Relaxed surfaces of V2Ga5 (P4/mbm)

Miller indices refer to the conventional cell with roughly a = 8.9 Å, c = 2.7 Å. A slab's termination, or an adsorbate's site, needn't be the most stable one. Unless it was free, the lattice is the bulk crystal's, which may come from another functional.

A (210) slab (60 Ga and 24 V atoms), relaxed in r2SCAN with the first 34 atoms held:
84
Lattice="5.3978 0 0 0 20.0169 0 0 0 26.2952" pbc="T T F"
Ga 0 10.619 10.914
Ga 2.699 10.619 10.914
Ga 0 13.307 11.008
Ga 2.699 13.307 11.008
Ga 0 19.887 11.283
Ga 2.699 19.887 11.283
Ga 0 8.007 11.619
Ga 2.699 8.007 11.619
Ga 0 16.143 11.954
Ga 2.699 16.143 11.954
Ga 0 2.707 12.229
Ga 2.699 2.707 12.229
Ga 0 5.395 12.324
Ga 2.699 5.395 12.324
V 1.349 11.853 12.901
V 4.048 11.853 12.901
V 1.349 0.72 13.463
V 4.048 0.72 13.463
Ga 0 18.35 13.491
Ga 2.699 18.35 13.491
Ga 0 14.012 13.62
Ga 2.699 14.012 13.62
Ga 0 9.673 13.75
Ga 2.699 9.673 13.75
V 1.349 7.287 13.777
V 4.048 7.287 13.777
V 1.349 16.17 14.34
V 4.048 16.17 14.34
Ga 0 2.612 14.917
Ga 2.699 2.612 14.917
Ga 0 5.3 15.012
Ga 2.699 5.3 15.012
Ga 0 11.881 15.287
Ga 2.699 11.881 15.287
Ga 0 7.556 7.246
Ga 2.699 7.556 7.246
Ga 0 15.666 7.289
Ga 2.699 15.666 7.289
Ga 0 4.473 7.732
Ga 2.699 4.473 7.732
Ga 0 10.73 8.253
Ga 2.699 10.73 8.253
Ga 0 13.237 8.391
Ga 2.699 13.237 8.391
V 1.349 19.815 9.062
V 4.048 19.815 9.062
Ga 0 2.08 9.307
Ga 2.699 2.08 9.307
V 1.349 8.771 9.429
V 4.048 8.771 9.429
Ga 0 17.556 9.351
Ga 2.699 17.556 9.351
Ga 0 6.344 9.588
Ga 2.699 6.344 9.588
V 1.349 15.272 9.796
V 4.048 15.272 9.796
V 1.349 4.127 10.394
V 4.048 4.127 10.394
Ga 0 0.042 15.647
Ga 2.699 0.042 15.647
Ga 0 8.02 15.958
Ga 2.699 8.02 15.958
Ga 0 14.71 16.164
Ga 2.699 14.71 16.164
Ga 0 17.446 16.259
Ga 2.699 17.446 16.259
V 1.349 3.814 16.847
V 4.048 3.814 16.847
V 1.349 12.788 17.426
V 4.048 12.788 17.426
V 1.349 19.24 17.759
V 4.048 19.24 17.759
Ga 0 1.652 17.861
Ga 2.699 1.652 17.861
Ga 0 5.852 17.94
Ga 2.699 5.852 17.94
Ga 0 10.53 17.974
Ga 2.699 10.53 17.974
V 1.349 8.203 18.164
V 4.048 8.203 18.164
Ga 0 14.653 18.826
Ga 2.699 14.653 18.826
Ga 0 17.253 18.953
Ga 2.699 17.253 18.953

A (210) slab (60 Ga and 24 V atoms), relaxed in r2SCAN with the first 28 atoms held:
84
Lattice="5.3978 0 0 0 20.0169 0 0 0 26.2349" pbc="T T F"
Ga 0 16.014 11.283
Ga 2.699 16.014 11.283
Ga 0 4.133 11.619
Ga 2.699 4.133 11.619
Ga 0 10.713 11.894
Ga 2.699 10.713 11.894
Ga 0 13.402 11.988
Ga 2.699 13.402 11.988
V 1.349 19.86 12.566
V 4.048 19.86 12.566
V 1.349 8.726 13.128
V 4.048 8.726 13.128
Ga 0 6.34 13.156
Ga 2.699 6.34 13.156
Ga 0 2.002 13.285
Ga 2.699 2.002 13.285
V 1.349 15.294 13.442
V 4.048 15.294 13.442
Ga 0 17.68 13.415
Ga 2.699 17.68 13.415
V 1.349 4.16 14.005
V 4.048 4.16 14.005
Ga 0 10.619 14.582
Ga 2.699 10.619 14.582
Ga 0 13.307 14.677
Ga 2.699 13.307 14.677
Ga 0 19.887 14.952
Ga 2.699 19.887 14.952
Ga 0 3.608 6.963
Ga 2.699 3.608 6.963
Ga 0 12.223 7.441
Ga 2.699 12.223 7.441
Ga 0 18.704 7.919
Ga 2.699 18.704 7.919
Ga 0 1.197 8.093
Ga 2.699 1.197 8.093
V 1.349 7.794 8.764
V 4.048 7.794 8.764
Ga 0 5.541 8.988
Ga 2.699 5.541 8.988
Ga 0 10.053 9.027
Ga 2.699 10.053 9.027
Ga 0 14.459 9.07
Ga 2.699 14.459 9.07
V 1.349 16.792 9.163
V 4.048 16.792 9.163
V 1.349 3.266 9.471
V 4.048 3.266 9.471
V 1.349 12.218 9.995
V 4.048 12.218 9.995
Ga 0 18.634 10.615
Ga 2.699 18.634 10.615
Ga 0 1.311 10.711
Ga 2.699 1.311 10.711
Ga 0 7.974 10.966
Ga 2.699 7.974 10.966
Ga 0 8.031 15.295
Ga 2.699 8.031 15.295
Ga 0 16.066 15.603
Ga 2.699 16.066 15.603
Ga 0 2.703 15.828
Ga 2.699 2.703 15.828
Ga 0 5.424 15.917
Ga 2.699 5.424 15.917
V 1.349 11.8 16.582
V 4.048 11.8 16.582
V 1.349 0.793 17.085
V 4.048 0.793 17.085
V 1.349 7.195 17.412
V 4.048 7.195 17.412
Ga 0 9.553 17.512
Ga 2.699 9.553 17.512
Ga 0 13.99 17.543
Ga 2.699 13.99 17.543
Ga 0 18.567 17.674
Ga 2.699 18.567 17.674
V 1.349 16.27 17.8
V 4.048 16.27 17.8
Ga 0 2.631 18.498
Ga 2.699 2.631 18.498
Ga 0 5.225 18.62
Ga 2.699 5.225 18.62
Ga 0 11.824 19.13
Ga 2.699 11.824 19.13

A (100) slab (40 Ga and 16 V atoms), relaxed in r2SCAN with the first 28 atoms held:
56
Lattice="5.3978 0 0 0 8.9518 0 0 0 31.9262" pbc="T T F"
Ga 0 0 11.756
Ga 2.699 0 11.756
Ga 0 6.3 12.293
Ga 2.699 6.3 12.293
V 1.349 1.609 13.365
V 4.048 1.609 13.365
Ga 0 3.938 13.58
Ga 2.699 3.938 13.58
Ga 0 8.414 14.407
Ga 2.699 8.414 14.407
V 1.349 6.085 14.623
V 4.048 6.085 14.623
Ga 0 1.824 15.694
Ga 2.699 1.824 15.694
Ga 0 4.476 16.232
Ga 2.699 4.476 16.232
Ga 0 7.127 16.769
Ga 2.699 7.127 16.769
V 1.349 2.867 17.841
V 4.048 2.867 17.841
Ga 0 0.537 18.056
Ga 2.699 0.537 18.056
Ga 0 5.013 18.883
Ga 2.699 5.013 18.883
V 1.349 7.343 19.099
V 4.048 7.343 19.099
Ga 0 2.651 20.17
Ga 2.699 2.651 20.17
Ga 0 4.268 7.261
Ga 2.699 4.268 7.261
Ga 0 6.733 7.893
Ga 2.699 6.733 7.893
V 1.349 2.82 8.966
V 4.048 2.82 8.966
Ga 0 0.542 9.052
Ga 2.699 0.542 9.052
Ga 0 4.985 9.977
Ga 2.699 4.985 9.977
V 1.349 7.377 10.11
V 4.048 7.377 10.11
Ga 0 2.646 11.254
Ga 2.699 2.646 11.254
Ga 0 8.937 20.769
Ga 2.699 8.937 20.769
Ga 0 6.299 21.201
Ga 2.699 6.299 21.201
V 1.349 1.693 22.278
V 4.048 1.693 22.278
Ga 0 3.918 22.971
Ga 2.699 3.918 22.971
V 1.349 6.143 23.393
V 4.048 6.143 23.393
Ga 0 8.447 23.458
Ga 2.699 8.447 23.458
Ga 0 1.834 24.797
Ga 2.699 1.834 24.797

A (201) slab (60 Ga and 24 V atoms), relaxed in r2SCAN:
84
Lattice="8.9518 0 0 0 10.4533 0 0 0 28.0004" pbc="T T F"
Ga 0.458 4.355 7.513
Ga 4.018 9.581 7.513
Ga 7.124 3.276 7.848
Ga 6.304 8.502 7.848
V 6.072 0.806 8.032
Ga 4.596 3.153 8.026
V 7.356 6.032 8.032
Ga 8.831 8.38 8.026
Ga 1.957 2.389 8.369
Ga 2.519 7.615 8.368
V 2.754 4.932 8.667
V 1.721 10.159 8.667
Ga 8.498 1.238 8.992
Ga 4.929 6.464 8.992
Ga 3.92 0.817 9.511
Ga 0.556 6.044 9.511
V 6.113 2.092 10.245
Ga 7.086 4.624 10.211
V 7.315 7.319 10.245
Ga 6.341 9.85 10.211
Ga 4.481 4.184 10.509
Ga 8.947 9.41 10.508
Ga 1.856 3.713 10.797
Ga 2.62 8.939 10.796
V 1.624 1.045 10.872
V 2.852 6.272 10.873
Ga 8.402 2.527 11.479
Ga 5.026 7.753 11.479
Ga 3.954 1.911 11.927
Ga 0.522 7.138 11.928
V 6.103 3.497 12.524
V 7.325 8.724 12.524
Ga 6.299 0.797 12.569
Ga 7.129 6.024 12.569
Ga 0.021 0.32 12.853
Ga 4.454 5.547 12.853
Ga 1.807 5.124 13.113
Ga 2.669 10.35 13.113
V 1.603 2.433 13.165
V 2.873 7.659 13.165
Ga 8.418 4.009 13.776
Ga 5.009 9.236 13.776
Ga 3.942 3.307 14.225
Ga 0.534 8.533 14.225
V 6.079 4.883 14.835
V 7.349 10.11 14.835
Ga 6.283 2.192 14.887
Ga 7.145 7.419 14.887
Ga 8.93 1.769 15.148
Ga 4.497 6.996 15.147
Ga 2.653 1.292 15.431
Ga 1.823 6.519 15.431
V 1.627 3.819 15.476
V 2.849 9.045 15.476
Ga 4.998 0.178 16.073
Ga 8.43 5.405 16.073
Ga 3.926 4.789 16.522
Ga 0.55 10.016 16.522
V 7.328 1.045 17.128
V 6.1 6.271 17.128
Ga 6.332 3.603 17.204
Ga 7.096 8.83 17.204
Ga 0.005 3.132 17.492
Ga 4.471 8.359 17.492
Ga 2.61 2.692 17.79
V 1.637 5.224 17.755
Ga 1.866 7.919 17.79
V 2.839 10.45 17.755
Ga 5.032 1.272 18.49
Ga 8.396 6.499 18.49
Ga 0.453 0.852 19.008
Ga 4.023 6.078 19.008
V 7.23 2.384 19.333
V 6.198 7.61 19.333
Ga 6.433 4.927 19.633
Ga 6.995 10.154 19.632
V 2.88 1.284 19.969
Ga 0.12 4.163 19.975
V 1.596 6.51 19.968
Ga 4.355 9.39 19.975
Ga 2.648 4.04 20.152
Ga 1.828 9.267 20.152
Ga 4.934 2.961 20.487
Ga 8.494 8.188 20.487

A (001) slab (40 Ga and 16 V atoms, net moment 0.2 μB), relaxed in r2SCAN:
56
Lattice="8.9518 0 0 0 8.9518 0 0 0 25.3555" pbc="T T F"
V 2.791 1.639 7.612
V 7.267 2.837 7.612
Ga 0.025 4.558 8.468
Ga 4.501 8.87 8.468
Ga 7.076 0.458 8.595
Ga 0.484 1.866 8.585
Ga 4.96 2.61 8.585
Ga 2.6 4.018 8.595
Ga 6.36 5.083 8.573
Ga 1.884 8.344 8.573
Ga 3.967 6.301 8.739
Ga 8.443 7.127 8.739
V 1.629 6.088 9.983
V 6.105 7.34 9.983
V 2.827 1.638 10.052
V 7.302 2.838 10.052
Ga 4.468 0.007 11.28
Ga 7.089 0.543 11.322
Ga 0.524 1.849 11.308
Ga 5 2.627 11.308
Ga 2.613 3.932 11.322
Ga 8.944 4.469 11.28
Ga 6.325 5.014 11.298
Ga 1.849 8.414 11.298
Ga 3.941 6.333 11.366
Ga 8.417 7.095 11.366
V 1.616 6.085 12.637
V 6.092 7.343 12.637
V 2.86 1.609 12.719
V 7.336 2.867 12.719
Ga 0.535 1.857 13.99
Ga 5.011 2.619 13.99
Ga 6.339 5.019 14.034
Ga 3.952 6.324 14.047
Ga 8.428 7.103 14.047
Ga 1.863 8.408 14.034
Ga 7.103 0.538 14.057
Ga 2.627 3.938 14.057
Ga 0.008 4.483 14.076
Ga 4.484 8.945 14.076
V 1.649 6.114 15.304
V 6.125 7.314 15.304
V 2.847 1.612 15.372
V 7.323 2.864 15.372
Ga 0.509 1.825 16.617
Ga 4.985 2.651 16.617
Ga 7.068 0.607 16.783
Ga 2.592 3.869 16.783
Ga 6.352 4.934 16.76
Ga 3.992 6.342 16.77
Ga 8.468 7.086 16.77
Ga 1.876 8.494 16.76
Ga 4.451 0.082 16.888
Ga 8.927 4.394 16.888
V 1.685 6.115 17.744
V 6.161 7.313 17.744

A (110) slab (40 Ga and 16 V atoms), relaxed in r2SCAN with the first 22 atoms held:
56
Lattice="5.3978 0 0 0 12.6598 0 0 0 25.725" pbc="T T F"
V 1.349 3.165 11.334
V 4.048 3.165 11.334
Ga 0 8 11.355
Ga 2.699 8 11.355
Ga 0 10.99 11.355
Ga 2.699 10.99 11.355
Ga 0 0.91 12.115
Ga 2.699 0.91 12.115
Ga 0 5.42 12.115
Ga 2.699 5.42 12.115
Ga 0 3.165 13.61
Ga 2.699 3.165 13.61
V 1.349 7.219 13.61
V 4.048 7.219 13.61
Ga 0 9.495 13.61
Ga 2.699 9.495 13.61
V 1.349 11.77 13.61
V 4.048 11.77 13.61
Ga 0 0.91 15.105
Ga 2.699 0.91 15.105
Ga 0 5.42 15.105
Ga 2.699 5.42 15.105
Ga 0 3.165 6.824
Ga 2.699 3.165 6.824
Ga 0 9.495 6.934
Ga 2.699 9.495 6.934
V 1.349 0.925 7.443
V 4.048 0.925 7.443
V 1.349 5.405 7.443
V 4.048 5.405 7.443
Ga 0 7.376 8.578
Ga 2.699 7.376 8.578
Ga 0 11.614 8.578
Ga 2.699 11.614 8.578
Ga 0 1.769 9.496
Ga 2.699 1.769 9.496
Ga 0 4.561 9.496
Ga 2.699 4.561 9.496
V 1.349 9.495 9.617
V 4.048 9.495 9.617
Ga 0 8.022 15.844
Ga 2.699 8.022 15.844
Ga 0 10.968 15.844
Ga 2.699 10.968 15.844
V 1.349 3.165 16.007
V 4.048 3.165 16.007
Ga 0 1.508 17.685
Ga 2.699 1.508 17.685
Ga 0 4.822 17.685
Ga 2.699 4.822 17.685
V 1.349 9.495 17.661
V 4.048 9.495 17.661
Ga 0 7.29 18.407
Ga 2.699 7.29 18.407
Ga 0 11.7 18.407
Ga 2.699 11.7 18.407

A (401) slab (60 Ga and 24 V atoms, net moment 1.6 μB), relaxed in r2SCAN:
84
Lattice="8.9518 0 0 0 14.0242 0 0 0 25.7917" pbc="T T F"
Ga 1.837 3.787 7.358
Ga 2.639 10.799 7.358
Ga 8.313 2.907 8.236
Ga 5.115 9.919 8.236
V 1.566 1.421 8.301
V 2.91 8.433 8.301
Ga 4.767 6.513 8.442
Ga 8.661 13.525 8.442
Ga 3.933 2.541 8.753
Ga 0.543 9.553 8.753
Ga 2.015 5.927 8.851
Ga 2.461 12.939 8.851
V 6.07 4.16 9.084
V 7.358 11.172 9.084
Ga 6.229 1.627 9.806
Ga 7.199 8.639 9.806
Ga 8.405 5.07 9.923
Ga 5.023 12.082 9.923
V 1.614 3.393 10.023
V 2.862 10.405 10.023
Ga 8.858 1.355 10.322
Ga 4.569 8.367 10.322
Ga 3.895 4.642 10.472
Ga 0.581 11.654 10.472
Ga 2.667 0.962 10.64
Ga 1.809 7.974 10.64
V 6.103 6.211 10.72
V 7.324 13.224 10.72
Ga 6.307 3.685 11.631
Ga 7.121 10.697 11.631
Ga 5.04 0.129 11.657
V 1.612 5.463 11.651
Ga 8.388 7.141 11.657
V 2.864 12.475 11.651
Ga 8.951 3.373 12.056
Ga 4.477 10.385 12.056
Ga 3.923 6.669 12.283
Ga 0.553 13.681 12.283
Ga 2.639 3.051 12.44
Ga 1.837 10.063 12.44
V 7.359 1.291 12.52
V 6.069 8.303 12.52
V 2.883 0.526 13.272
V 1.593 7.538 13.272
Ga 6.313 5.778 13.351
Ga 7.115 12.79 13.351
Ga 5.029 2.16 13.509
Ga 8.399 9.172 13.509
Ga 0.001 5.456 13.735
Ga 4.475 12.468 13.735
Ga 0.564 1.687 14.134
V 7.34 3.365 14.141
Ga 3.912 8.7 14.134
V 6.088 10.378 14.141
Ga 2.645 5.143 14.16
Ga 1.831 12.156 14.16
V 2.848 2.617 15.071
V 1.628 9.629 15.071
Ga 7.143 0.855 15.152
Ga 6.285 7.867 15.152
Ga 5.057 4.186 15.32
Ga 8.371 11.199 15.32
Ga 4.383 0.461 15.469
Ga 0.093 7.474 15.469
V 7.337 5.436 15.769
V 6.09 12.448 15.769
Ga 0.547 3.759 15.869
Ga 3.929 10.771 15.869
Ga 1.753 0.19 15.986
Ga 2.723 7.202 15.986
V 2.882 4.669 16.707
V 1.594 11.681 16.707
Ga 6.937 2.902 16.941
Ga 6.491 9.914 16.941
Ga 5.019 6.288 17.038
Ga 8.409 13.3 17.038
Ga 4.185 2.316 17.35
Ga 0.291 9.328 17.35
V 6.041 0.396 17.491
V 7.386 7.408 17.491
Ga 0.639 5.922 17.555
Ga 3.837 12.934 17.555
Ga 7.115 5.042 18.433
Ga 6.313 12.054 18.433
